Relaxed structures from a DFT study of SiHF adsorbed on Ni/Si-terminated NiSi(010) (axes b < a < c)

They can include metastable forms and reference structures, such as a clean host or a free molecule. Learned potentials proposed many of the starting structures, and made any amorphous part.

A slab (FHNi40Si41), relaxed in rev-vdW-DF2 with the first 32 atoms held:
83
Lattice="11.2008 0 0 -5.6004 10.3126 0 0 0 22.5" pbc="T T F"
Ni 1.742 0.04 6
Ni 7.342 0.04 6
Si -0.473 0.931 6
Si 5.128 0.931 6
Ni 1.058 2.618 6
Ni 6.659 2.618 6
Si 3.273 3.509 6
Si 8.873 3.509 6
Ni 1.742 5.196 6
Ni 7.343 5.196 6
Si -0.473 6.087 6
Si 5.128 6.087 6
Ni 1.058 7.774 6
Ni 6.659 7.774 6
Si -2.328 8.666 6
Si 3.273 8.666 6
Si 2.328 1.647 7.682
Si 7.928 1.647 7.682
Ni -1.058 2.538 7.682
Ni 4.542 2.538 7.682
Si 0.473 4.225 7.682
Si 6.073 4.225 7.682
Ni -1.742 5.117 7.682
Ni 3.858 5.117 7.682
Si -3.273 6.803 7.682
Si 2.328 6.803 7.682
Ni -1.058 7.695 7.682
Ni 4.542 7.695 7.682
Si 0.473 9.382 7.682
Si 6.073 9.382 7.682
Ni -1.742 10.273 7.682
Ni 3.858 10.273 7.682
Si -0.45 0.937 9.345
Ni 6.649 2.63 9.342
Si 8.836 3.513 9.33
Si -0.451 6.099 9.321
Ni 1.062 7.785 9.344
Ni 6.639 7.782 9.339
Si -2.35 8.681 9.337
Si 3.26 8.678 9.344
Ni 1.749 0.06 9.37
Ni 7.336 0.057 9.383
Si 5.131 0.941 9.35
Ni 1.08 2.633 9.391
Si 3.292 3.513 9.367
Ni 1.763 5.198 9.358
Ni 7.328 5.206 9.361
Si 5.121 6.067 9.371
Ni 4.555 2.521 11.04
Ni -1.083 2.555 10.973
Si 0.425 4.264 11.003
Ni -1.745 5.144 10.961
Si -3.279 6.82 11.013
Si 2.346 6.776 11.031
Ni -1.092 7.691 10.986
Ni 4.526 7.69 11.005
Si 0.443 9.357 11.019
Si 6.05 9.369 11.021
Ni -1.723 10.272 11.032
Ni 3.865 10.286 11.015
Si 2.385 1.671 11.081
Si 7.92 1.682 11.064
Si 6.093 4.18 11.077
Ni 3.89 5.094 11.103
Ni 7.349 0.044 12.514
Ni 1.729 0.065 12.544
Ni 1.006 2.691 12.507
Ni 1.039 7.784 12.544
Si -0.385 0.926 12.61
Si 8.866 3.533 12.636
Ni 1.669 5.248 12.573
Ni 7.382 5.261 12.567
Ni 6.666 7.822 12.576
Si 3.182 8.618 12.64
Si 5.221 0.81 12.716
Ni 6.72 2.661 12.728
Si -0.473 6.072 12.679
Si 5.224 6.103 12.659
Si -2.4 8.639 12.658
Si 3.142 3.524 12.758
H 6.011 3.359 14.088
Si 4.67 2.484 14.176
F 4.508 2.327 15.776

A slab (FHNi40Si41), relaxed in rev-vdW-DF2 with the first 32 atoms held:
83
Lattice="11.2008 0 0 -5.6004 10.3126 0 0 0 22.5" pbc="T T F"
Ni 1.742 0.04 6
Ni 7.342 0.04 6
Si -0.473 0.931 6
Si 5.128 0.931 6
Ni 1.058 2.618 6
Ni 6.659 2.618 6
Si 3.273 3.509 6
Si 8.873 3.509 6
Ni 1.742 5.196 6
Ni 7.343 5.196 6
Si -0.473 6.087 6
Si 5.128 6.087 6
Ni 1.058 7.774 6
Ni 6.659 7.774 6
Si -2.328 8.666 6
Si 3.273 8.666 6
Si 2.328 1.647 7.682
Si 7.928 1.647 7.682
Ni -1.058 2.538 7.682
Ni 4.542 2.538 7.682
Si 0.473 4.225 7.682
Si 6.073 4.225 7.682
Ni -1.742 5.117 7.682
Ni 3.858 5.117 7.682
Si -3.273 6.803 7.682
Si 2.328 6.803 7.682
Ni -1.058 7.695 7.682
Ni 4.542 7.695 7.682
Si 0.473 9.382 7.682
Si 6.073 9.382 7.682
Ni -1.742 10.273 7.682
Ni 3.858 10.273 7.682
Ni 1.76 0.044 9.343
Ni 7.345 0.069 9.304
Si -0.438 0.945 9.321
Si 8.845 3.554 9.333
Si -0.46 6.086 9.344
Si 5.145 6.089 9.35
Ni 1.052 7.781 9.325
Si 3.231 8.658 9.303
Si 5.12 0.94 9.359
Ni 1.081 2.619 9.384
Ni 6.636 2.636 9.367
Si 3.274 3.481 9.376
Ni 1.75 5.19 9.353
Ni 7.338 5.231 9.392
Ni 6.676 7.796 9.421
Si -2.328 8.667 9.363
Ni 3.838 10.279 10.899
Si 7.932 1.645 11.013
Ni -1.093 2.571 10.959
Si 0.46 4.226 11.022
Ni 3.85 5.109 11.014
Si 2.313 6.819 11.028
Ni -1.014 7.704 10.982
Ni 4.5 7.708 10.951
Si 0.557 9.389 10.984
Si 6.016 9.46 11.031
Ni -1.69 10.221 11.026
Si 2.285 1.499 11.131
Ni 4.492 2.491 11.107
Si 6.031 4.196 11.052
Ni -1.724 5.162 11.057
Si -3.189 6.905 11.122
Ni 7.319 5.263 12.537
Ni 6.534 7.84 12.511
Ni 7.449 0.065 12.577
Ni 0.971 2.627 12.555
Ni 6.678 2.629 12.58
Si 3.1 3.468 12.626
Si 8.783 3.497 12.635
Ni 1.74 5.24 12.559
Si 5.16 6.084 12.625
Ni 1.008 7.837 12.641
Si 5.268 0.866 12.726
Si 10.544 0.969 12.663
Si -0.372 6.03 12.7
Si 3.23 8.589 12.652
Ni 1.418 0.08 12.807
Si -1.038 8.888 13.071
Si -3.203 8.72 13.972
H 2.253 0.088 14.19
F -3.318 8.266 15.52

A slab (FHNi40Si41), relaxed in rev-vdW-DF2 with the first 32 atoms held:
83
Lattice="11.2008 0 0 -5.6004 10.3126 0 0 0 22.5" pbc="T T F"
Ni 1.742 0.04 6
Ni 7.342 0.04 6
Si -0.473 0.931 6
Si 5.128 0.931 6
Ni 1.058 2.618 6
Ni 6.659 2.618 6
Si 3.273 3.509 6
Si 8.873 3.509 6
Ni 1.742 5.196 6
Ni 7.343 5.196 6
Si -0.473 6.087 6
Si 5.128 6.087 6
Ni 1.058 7.774 6
Ni 6.659 7.774 6
Si -2.328 8.666 6
Si 3.273 8.666 6
Si 2.328 1.647 7.682
Si 7.928 1.647 7.682
Ni -1.058 2.538 7.682
Ni 4.542 2.538 7.682
Si 0.473 4.225 7.682
Si 6.073 4.225 7.682
Ni -1.742 5.117 7.682
Ni 3.858 5.117 7.682
Si -3.273 6.803 7.682
Si 2.328 6.803 7.682
Ni -1.058 7.695 7.682
Ni 4.542 7.695 7.682
Si 0.473 9.382 7.682
Si 6.073 9.382 7.682
Ni -1.742 10.273 7.682
Ni 3.858 10.273 7.682
Si 5.144 0.935 9.339
Ni 1.047 2.63 9.337
Si 3.263 3.539 9.342
Si 8.849 3.501 9.34
Si -0.463 6.108 9.342
Ni 1.063 7.783 9.344
Si 3.26 8.67 9.35
Ni 1.742 0.046 9.358
Ni 7.345 0.048 9.363
Si -0.476 0.935 9.351
Ni 6.656 2.632 9.371
Ni 1.743 5.218 9.378
Ni 7.345 5.21 9.351
Si 5.139 6.095 9.356
Ni 6.67 7.789 9.382
Si -2.328 8.662 9.355
Si 2.35 1.655 11.003
Ni -1.11 2.525 11.032
Ni 4.531 2.573 10.986
Si 0.448 4.18 11.004
Si 6.081 4.243 11.046
Ni -1.745 5.107 10.977
Ni 4.537 7.712 11.02
Si 0.453 9.343 11.011
Si 6.049 9.401 11.034
Ni -1.725 10.277 10.993
Ni 3.84 10.277 11.035
Si 7.882 1.6 11.092
Ni 3.897 5.149 11.07
Si -3.234 6.821 11.056
Si 2.325 6.843 11.083
Ni -1.062 7.676 11.053
Ni 1.733 0.111 12.538
Ni 1.739 5.195 12.527
Ni 1.065 2.641 12.556
Ni 6.622 2.65 12.586
Ni 7.366 5.25 12.589
Si -0.373 5.967 12.593
Ni 6.733 7.871 12.577
Si -0.404 0.914 12.675
Si 5.075 0.996 12.686
Si 3.199 3.464 12.664
Si 8.771 3.481 12.662
Si 5.261 6.141 12.672
Si 3.241 8.663 12.68
Ni 1.607 10.294 12.662
Ni 1.064 7.777 12.801
Si -2.303 8.78 12.789
Si -0.257 9.21 14.01
H 0.564 7.695 14.296
F -0.217 9.571 15.586

A slab (FHNi40Si41), relaxed in rev-vdW-DF2 with the first 32 atoms held:
83
Lattice="11.2008 0 0 -5.6004 10.3126 0 0 0 22.5" pbc="T T F"
Ni 1.742 0.04 6
Ni 7.342 0.04 6
Si -0.473 0.931 6
Si 5.128 0.931 6
Ni 1.058 2.618 6
Ni 6.659 2.618 6
Si 3.273 3.509 6
Si 8.873 3.509 6
Ni 1.742 5.196 6
Ni 7.343 5.196 6
Si -0.473 6.087 6
Si 5.128 6.087 6
Ni 1.058 7.774 6
Ni 6.659 7.774 6
Si -2.328 8.666 6
Si 3.273 8.666 6
Si 2.328 1.647 7.682
Si 7.928 1.647 7.682
Ni -1.058 2.538 7.682
Ni 4.542 2.538 7.682
Si 0.473 4.225 7.682
Si 6.073 4.225 7.682
Ni -1.742 5.117 7.682
Ni 3.858 5.117 7.682
Si -3.273 6.803 7.682
Si 2.328 6.803 7.682
Ni -1.058 7.695 7.682
Ni 4.542 7.695 7.682
Si 0.473 9.382 7.682
Si 6.073 9.382 7.682
Ni -1.742 10.273 7.682
Ni 3.858 10.273 7.682
Si -0.467 0.953 9.34
Ni 1.061 2.636 9.347
Si 8.866 3.529 9.347
Si 5.151 6.071 9.341
Si 3.237 8.671 9.323
Ni 1.753 0.049 9.368
Ni 7.335 0.057 9.351
Si 5.118 0.932 9.366
Ni 6.648 2.628 9.371
Si 3.272 3.513 9.352
Ni 1.744 5.206 9.36
Ni 7.353 5.207 9.36
Si -0.475 6.093 9.361
Ni 1.043 7.784 9.36
Ni 6.678 7.782 9.387
Si -2.324 8.678 9.354
Ni 4.528 7.676 10.94
Si 2.338 1.65 11.031
Ni -1.09 2.562 11.007
Si 0.477 4.217 11.037
Si 6.068 4.214 11.044
Ni 3.881 5.106 11.031
Si 2.339 6.81 11.045
Ni -1.076 7.705 11.049
Si 0.471 9.381 11.021
Si 5.998 9.408 10.995
Ni 3.843 10.284 10.978
Si 7.919 1.638 11.056
Ni 4.516 2.537 11.054
Ni -1.708 5.131 11.07
Si -3.254 6.782 11.077
Ni -1.711 10.266 11.094
Ni 1.629 0.116 12.529
Ni 6.573 7.823 12.512
Ni 7.379 0.01 12.611
Ni 1.039 2.641 12.567
Ni 6.666 2.641 12.593
Ni 1.777 5.221 12.575
Ni 7.321 5.217 12.6
Si 3.295 8.615 12.632
Si -2.531 8.704 12.645
Si -0.493 0.938 12.674
Si 3.181 3.461 12.71
Si 8.799 3.479 12.685
Si -0.31 6.076 12.652
Si 5.174 6.058 12.678
Ni 1.091 7.851 12.7
Si 5.165 0.972 12.761
H -1.683 8.669 14.014
Si 0.032 9.326 14.023
F 0.185 9.429 15.626
